Relaxed structures: P63/mmc Mg(0001) on C2/m NbAs2(20-1)

19 cells of Mg(0001) on 7 of NbAs2(20-1), with [8-1-70] along [102]; the film is strained by +0.5% and +0.2% in the plane and +0.0% along its normal. The learned potential PET-MAD placed the film on the substrate, for up to three pairs of terminations. DFT then relaxed up to 6 Å on each side of the interface, with the rest of the substrate held and the rest of the film rigid, and the same atoms of each slab alone.

The interface (As84Mg95Nb42), relaxed in r2SCAN+rVV10:
221
Lattice="0 13.7172 0 -11.9157 -6.8586 0 0 0 38.4" pbc="T T F"
As -11.913 -0.672 7.081
As -8.508 -0.672 7.081
As -5.104 -0.672 7.081
As -1.699 -0.672 7.081
As -10.21 6.186 7.081
As -6.806 6.186 7.081
As -3.401 6.186 7.081
As -11.912 -4.484 7.277
As -8.507 -4.484 7.277
As -10.209 2.375 7.277
As -6.805 2.375 7.277
As -3.4 2.375 7.277
As -5.103 9.234 7.277
As -1.698 9.234 7.277
Nb -10.213 -2.567 7.876
Nb -6.809 -2.567 7.876
Nb -8.511 4.292 7.876
Nb -5.107 4.292 7.876
Nb -1.702 4.292 7.876
Nb -3.404 11.15 7.876
Nb 0 11.15 7.876
Nb -10.213 0.276 8.965
Nb -6.808 0.276 8.965
Nb -3.404 0.276 8.965
Nb 0.001 0.276 8.965
Nb -8.51 7.135 8.965
Nb -5.106 7.135 8.965
Nb -1.701 7.135 8.965
As -10.214 -4.616 9.537
As -8.511 2.243 9.537
As -5.107 2.243 9.537
As -1.702 2.243 9.537
As -6.809 9.101 9.537
As -3.405 9.101 9.537
As 0 9.101 9.537
As -11.914 -1.724 9.787
As -8.509 -1.724 9.787
As -5.105 -1.724 9.787
As -10.211 5.135 9.787
As -6.807 5.135 9.787
As -3.402 5.135 9.787
As -1.7 11.994 9.787
As -10.213 -0.008 11.668
As -6.809 -0.008 11.668
As -3.405 -0.008 11.668
As -8.511 6.85 11.668
As -5.107 6.85 11.668
As -1.702 6.85 11.668
As 0 13.709 11.668
As -10.213 -3.943 11.891
As -8.511 2.916 11.891
As -5.107 2.916 11.891
As -1.702 2.916 11.891
As -6.809 9.774 11.891
As -3.405 9.774 11.891
As 0 9.774 11.891
Nb -8.511 -1.983 12.49
Nb -5.107 -1.983 12.49
Nb -10.213 4.876 12.49
Nb -6.809 4.875 12.49
Nb -3.405 4.876 12.49
Nb 0 4.876 12.49
Nb -1.702 11.734 12.49
Nb -8.511 0.846 13.59
Nb -5.107 0.846 13.59
Nb -1.702 0.846 13.59
Nb -10.213 7.705 13.59
Nb -6.809 7.705 13.59
Nb -3.405 7.705 13.59
Nb 0 7.705 13.59
As -8.511 -4.052 14.19
As -10.213 2.806 14.19
As -6.809 2.806 14.19
As -3.405 2.806 14.19
As 0 2.806 14.19
As -5.107 9.665 14.19
As -1.702 9.665 14.19
As -10.215 -1.121 14.413
As -6.809 -1.12 14.415
As -3.405 -1.119 14.413
As -8.508 5.742 14.415
As -5.105 5.74 14.416
As -1.703 5.738 14.414
As 0.001 12.601 14.414
As -8.512 0.547 16.279
As -5.113 0.55 16.296
As -11.912 0.563 16.278
As -1.712 0.565 16.301
As -10.213 7.434 16.301
As -6.799 7.439 16.303
As -3.397 7.439 16.294
As -8.531 -3.369 16.533
As -10.197 3.509 16.523
As -6.796 3.498 16.537
As -3.411 3.49 16.547
As -0.023 3.49 16.537
As -5.11 10.359 16.53
As -1.693 10.372 16.52
Nb -10.228 -1.42 17.145
Nb -6.824 -1.426 17.148
Nb -3.405 -1.412 17.141
Nb -11.904 5.461 17.136
Nb -8.494 5.464 17.139
Nb -5.096 5.465 17.144
Nb -1.706 5.457 17.142
Nb -10.209 1.439 18.165
Nb -6.816 1.419 18.184
Nb -3.417 1.42 18.221
Nb -0.009 1.428 18.211
Nb -8.508 8.295 18.211
Nb -5.09 8.321 18.216
Nb -1.686 8.323 18.182
As -11.882 3.348 18.95
As -8.503 3.328 18.942
As -10.259 -3.518 18.97
As -6.842 -3.521 18.982
As -5.121 -0.559 19.042
As -8.533 -0.519 19.026
As -1.678 -0.527 19.036
As -5.127 3.331 18.957
As -1.736 3.356 18.953
As -10.174 6.358 19.042
As -6.771 6.373 19.04
As -3.377 6.394 19.036
As 0.001 6.376 19.02
As -3.385 10.224 18.986
Mg -11.806 1.498 20.943
Mg -10.091 4.148 20.947
Mg -7.213 -1.672 21.028
Mg -10.323 -1.406 20.963
Mg -5.491 1.063 21.042
Mg -8.626 1.331 20.95
Mg -6.836 3.822 20.996
Mg -1.654 5.739 21.021
Mg -3.035 8.577 21.016
Mg -1.309 11.27 21.008
Mg -4.268 -2.057 21.127
Mg -0.266 2.974 21.092
Mg -3.514 3.368 21.056
Mg -4.968 6.197 21.135
Mg -9.061 -4.221 21.166
Mg -2.459 0.592 21.216
Mg -8.227 6.667 21.195
Mg -11.353 7.029 21.242
Mg -6.063 9.037 21.175
Mg -10.301 0.503 23.542
Mg -5.932 -2.761 23.636
Mg -9.017 -2.374 23.607
Mg -4.097 -0.232 23.643
Mg -7.186 0.16 23.573
Mg -2.116 2.32 23.646
Mg -5.297 2.707 23.605
Mg -8.468 3.052 23.566
Mg -11.615 3.377 23.564
Mg -0.218 4.827 23.586
Mg -3.391 5.184 23.605
Mg -6.587 5.54 23.64
Mg -1.515 7.69 23.571
Mg -2.823 10.568 23.616
Mg -10.886 -4.93 23.663
Mg -9.75 5.87 23.661
Mg -4.642 8.043 23.652
Mg -7.771 8.413 23.684
Mg -0.982 13.077 23.667
Mg -9.269 -4.2 26.193
Mg -4.252 -2.034 26.193
Mg -7.388 -1.673 26.193
Mg -10.524 -1.312 26.193
Mg -2.371 0.493 26.193
Mg -5.506 0.854 26.193
Mg -8.642 1.215 26.193
Mg -11.778 1.576 26.193
Mg -0.489 3.019 26.193
Mg -3.625 3.38 26.193
Mg -6.761 3.741 26.193
Mg -9.897 4.102 26.193
Mg -1.744 5.907 26.193
Mg -4.879 6.268 26.193
Mg -8.015 6.629 26.193
Mg -11.151 6.99 26.193
Mg -2.998 8.795 26.193
Mg -6.134 9.156 26.193
Mg -1.117 11.322 26.193
Mg -10.94 -4.918 28.787
Mg -5.923 -2.752 28.787
Mg -9.059 -2.391 28.787
Mg -4.042 -0.226 28.787
Mg -7.177 0.135 28.787
Mg -10.313 0.496 28.787
Mg -2.16 2.301 28.787
Mg -5.296 2.662 28.787
Mg -8.432 3.023 28.787
Mg -11.567 3.384 28.787
Mg -0.279 4.828 28.787
Mg -3.414 5.189 28.787
Mg -6.55 5.55 28.787
Mg -9.686 5.911 28.787
Mg -1.533 7.716 28.787
Mg -4.669 8.077 28.787
Mg -7.804 8.438 28.787
Mg -2.787 10.604 28.787
Mg -0.906 13.131 28.787
Mg -9.27 -4.2 31.4
Mg -4.253 -2.034 31.4
Mg -7.388 -1.673 31.4
Mg -10.524 -1.312 31.4
Mg -2.371 0.493 31.4
Mg -5.507 0.854 31.4
Mg -8.643 1.215 31.4
Mg -11.778 1.576 31.4
Mg -0.49 3.019 31.4
Mg -3.626 3.381 31.4
Mg -6.761 3.741 31.4
Mg -9.897 4.102 31.4
Mg -1.744 5.907 31.4
Mg -4.88 6.268 31.4
Mg -8.015 6.629 31.4
Mg -11.151 6.99 31.4
Mg -2.998 8.795 31.4
Mg -6.134 9.156 31.4
Mg -1.117 11.322 31.4

The strained slab of P63/mmc Mg(0001) alone (Mg95), relaxed in r2SCAN+rVV10:
95
Lattice="0 13.7172 0 -11.9157 -6.8586 0 0 0 24" pbc="T T F"
Mg -9.276 -4.216 6.796
Mg -4.259 -2.051 6.797
Mg -7.394 -1.691 6.795
Mg -10.529 -1.327 6.797
Mg -2.378 0.476 6.797
Mg -5.514 0.837 6.797
Mg -8.651 1.195 6.795
Mg -11.786 1.559 6.796
Mg -0.496 3.004 6.797
Mg -3.632 3.363 6.796
Mg -6.769 3.724 6.797
Mg -9.904 4.085 6.797
Mg -1.751 5.89 6.796
Mg -4.887 6.251 6.796
Mg -8.023 6.611 6.796
Mg -11.158 6.975 6.796
Mg -3.005 8.778 6.796
Mg -6.14 9.138 6.795
Mg -1.124 11.305 6.796
Mg -10.945 -4.935 9.409
Mg -5.928 -2.769 9.409
Mg -9.063 -2.408 9.409
Mg -4.046 -0.242 9.409
Mg -7.182 0.119 9.409
Mg -10.318 0.48 9.41
Mg -2.164 2.285 9.409
Mg -5.299 2.646 9.409
Mg -8.435 3.006 9.409
Mg -11.573 3.367 9.409
Mg -0.283 4.812 9.409
Mg -3.419 5.173 9.409
Mg -6.556 5.534 9.409
Mg -9.691 5.894 9.409
Mg -1.538 7.699 9.409
Mg -4.674 8.06 9.409
Mg -7.81 8.422 9.409
Mg -2.793 10.587 9.409
Mg -0.91 13.114 9.409
Mg -9.274 -4.218 11.998
Mg -4.257 -2.052 11.998
Mg -7.393 -1.691 11.998
Mg -10.528 -1.33 11.998
Mg -2.375 0.475 11.998
Mg -5.511 0.836 11.998
Mg -8.647 1.197 11.998
Mg -11.783 1.558 11.998
Mg -0.494 3.002 11.998
Mg -3.63 3.363 11.998
Mg -6.765 3.724 11.998
Mg -9.901 4.085 11.998
Mg -1.748 5.889 11.998
Mg -4.884 6.251 11.998
Mg -8.02 6.611 11.998
Mg -11.155 6.972 11.998
Mg -3.002 8.777 11.998
Mg -6.138 9.138 11.998
Mg -1.121 11.304 11.998
Mg -10.945 -4.936 14.592
Mg -5.928 -2.77 14.592
Mg -9.063 -2.409 14.592
Mg -4.046 -0.243 14.592
Mg -7.182 0.118 14.592
Mg -10.318 0.479 14.592
Mg -2.165 2.283 14.592
Mg -5.3 2.644 14.592
Mg -8.436 3.005 14.592
Mg -11.572 3.366 14.592
Mg -0.283 4.81 14.592
Mg -3.419 5.171 14.592
Mg -6.555 5.532 14.592
Mg -9.69 5.893 14.592
Mg -1.538 7.698 14.592
Mg -4.673 8.059 14.592
Mg -7.809 8.42 14.592
Mg -2.792 10.586 14.592
Mg -0.91 13.113 14.592
Mg -9.274 -4.218 17.205
Mg -4.257 -2.052 17.205
Mg -7.393 -1.691 17.205
Mg -10.529 -1.33 17.205
Mg -2.376 0.475 17.205
Mg -5.511 0.836 17.205
Mg -8.647 1.197 17.205
Mg -11.783 1.558 17.205
Mg -0.494 3.002 17.205
Mg -3.63 3.363 17.205
Mg -6.766 3.724 17.205
Mg -9.901 4.085 17.205
Mg -1.748 5.89 17.205
Mg -4.884 6.251 17.205
Mg -8.02 6.612 17.205
Mg -11.156 6.973 17.205
Mg -3.003 8.777 17.205
Mg -6.138 9.138 17.205
Mg -1.121 11.304 17.205
